Relaxed crystal structures

Ba(OH)Br (Pnma), relaxed in r2SCAN:
{"group": "Pnma", "cell": {"a": 7.607, "b": 4.392, "c": 10.514}, "sites": [["Ba", "4c", 0.1961, 0.25, 0.0923], ["O", "4c", 0.3611, 0.25, 0.4623], ["H", "4c", 0.2634, 0.25, 0.404], ["Br", "4c", 0.4655, 0.25, 0.8231]]}

BaO2H2(O2) (P-1), relaxed in r2SCAN:
{"group": "P-1", "cell": {"a": 3.904, "b": 4.548, "c": 5.122, "alpha": 67.48, "beta": 91.73, "gamma": 78.21}, "sites": [["Ba", "1a", 0, 0, 0], ["O", "2i", 0.6101, 0.5236, 0.1065], ["O", "2i", 0.5416, -0.1382, 0.4561], ["H", "2i", 0.5216, 0.3241, 0.3524]]}

Ba6O5(OH)2 (P1), relaxed in r2SCAN:
{"group": "P1", "cell": {"a": 3.921, "b": 3.896, "c": 18.201, "alpha": 92.83, "beta": 91.38, "gamma": 89.93}, "sites": [["Ba", "1a", 0, 0, 0], ["Ba", "1a", 0.5231, 0.5373, 0.1633], ["Ba", "1a", 0.0398, 0.0731, 0.3179], ["Ba", "1a", 0.557, 0.6091, 0.4724], ["Ba", "1a", 0.0745, 0.1463, 0.6256], ["Ba", "1a", 0.5931, 0.6883, 0.7826], ["O", "1a", 0.5172, 0.5024, 0.0162], ["O", "1a", 0.024, 0.0337, 0.147], ["O", "1a", 0.5379, 0.5713, 0.3103], ["O", "1a", 0.055, 0.1051, 0.4606], ["O", "1a", 0.573, 0.6412, 0.6197], ["O", "1a", 0.0854, 0.1589, 0.7642], ["O", "1a", 0.1152, 0.4959, 0.8963], ["H", "1a", 0.1061, 0.3374, 0.851], ["H", "1a", 0.436, 0.4892, 0.9643]]}

Ba5(O2)4(OH)2 (C2), relaxed in r2SCAN:
{"group": "C2", "cell": {"a": 7.747, "b": 3.856, "c": 18.05, "beta": 94.48}, "sites": [["Ba", "2a", 0, 0, 0], ["Ba", "4c", 0.2666, 0, 0.185], ["Ba", "4c", 0.5336, -0.0007, 0.3695], ["O", "4c", 0.7136, 0.0001, 0.0729], ["O", "4c", 0.553, -0.0001, 0.1121], ["O", "4c", -0.0196, -0.0008, 0.258], ["O", "4c", 0.8197, 0.0008, 0.297], ["O", "4c", 0.2299, -0.0207, 0.4396], ["H", "4c", 0.2405, 0.1296, 0.4832]]}

Ba5O(O2)3(OH)2 (P1), relaxed in r2SCAN:
{"group": "P1", "cell": {"a": 3.866, "b": 3.83, "c": 17.338, "alpha": 87.17, "beta": 85.27, "gamma": 89.95}, "sites": [["Ba", "1a", 0, 0, 0], ["Ba", "1a", 0.4295, 0.4556, 0.1949], ["Ba", "1a", 0.8561, 0.9114, 0.3935], ["Ba", "1a", 0.2819, 0.3671, 0.5948], ["Ba", "1a", 0.7156, 0.8343, 0.7749], ["O", "1a", 0.5049, 0.4926, 0.0278], ["O", "1a", 0.9454, 0.9663, 0.1472], ["O", "1a", 0.9175, 0.9472, 0.2327], ["O", "1a", 0.3742, 0.4222, 0.3449], ["O", "1a", 0.3422, 0.4028, 0.4308], ["O", "1a", 0.8003, 0.8762, 0.5438], ["O", "1a", 0.7695, 0.8609, 0.6288], ["O", "1a", 0.2239, 0.3257, 0.7511], ["O", "1a", 0.1805, 0.5385, 0.8954], ["H", "1a", 0.1978, 0.4283, 0.843], ["H", "1a", 0.4591, 0.5036, 0.9726]]}

Ba5(O2)4(OH)2 (P1), relaxed in r2SCAN:
{"group": "P1", "cell": {"a": 3.861, "b": 3.832, "c": 18.147, "alpha": 86.12, "beta": 85.7, "gamma": 90.15}, "sites": [["Ba", "1a", 0, 0, 0], ["Ba", "1a", 0.4295, 0.4389, 0.1856], ["Ba", "1a", 0.8621, 0.8779, 0.3753], ["Ba", "1a", 0.2953, 0.3169, 0.5644], ["Ba", "1a", 0.7227, 0.7615, 0.7532], ["O", "1a", 0.4688, 0.4903, 0.031], ["O", "1a", 0.9459, 0.9532, 0.1428], ["O", "1a", 0.9136, 0.9259, 0.2246], ["O", "1a", 0.3773, 0.3919, 0.3319], ["O", "1a", 0.3485, 0.3656, 0.4138], ["O", "1a", 0.8101, 0.8314, 0.5211], ["O", "1a", 0.7814, 0.8049, 0.603], ["O", "1a", 0.2383, 0.277, 0.71], ["O", "1a", 0.2295, 0.2285, 0.792], ["O", "1a", 0.8639, 0.5487, 0.9053], ["H", "1a", 0.0026, 0.4362, 0.8667], ["H", "1a", 0.5516, 0.5003, 0.9784]]}

Ba5(O2)4(OH)2 (P1), relaxed in r2SCAN:
{"group": "P1", "cell": {"a": 4.321, "b": 3.875, "c": 17.752, "alpha": 93.19, "beta": 90.47, "gamma": 63.64}, "sites": [["Ba", "1a", 0, 0, 0], ["Ba", "1a", 0.4494, 0.8236, 0.1875], ["Ba", "1a", 0.5507, 0.1764, 0.8125], ["Ba", "1a", 0.9021, 0.6423, 0.3743], ["Ba", "1a", 0.0977, 0.3587, 0.6257], ["O", "1a", 0.3941, 0.3228, 0.074], ["O", "1a", 0.606, 0.6772, 0.9264], ["O", "1a", 0.0553, 0.5008, 0.1139], ["O", "1a", 0.9448, 0.4992, 0.8865], ["O", "1a", 0.8433, 0.146, 0.2615], ["O", "1a", 0.1568, 0.8542, 0.7389], ["O", "1a", 0.5049, 0.3248, 0.3013], ["O", "1a", 0.4956, 0.675, 0.6992], ["O", "1a", 0.2252, 0.0009, 0.4475], ["O", "1a", 0.7316, 0.9969, 0.5542], ["H", "1a", 0.3922, -0.0122, 0.4859], ["H", "1a", 0.8719, 1.0245, 0.5143]]}

Ba(OH)2 (Pnma), relaxed in r2SCAN:
{"group": "Pnma", "cell": {"a": 10.479, "b": 4.212, "c": 6.332}, "sites": [["Ba", "4c", 0.1593, 0.25, 0.1068], ["O", "4c", 0.3919, 0.25, 0.3468], ["O", "4c", 0.3769, 0.25, 0.8795], ["H", "4c", 0.4074, 0.25, 0.1955], ["H", "4c", 0.4689, 0.25, 0.8835]]}
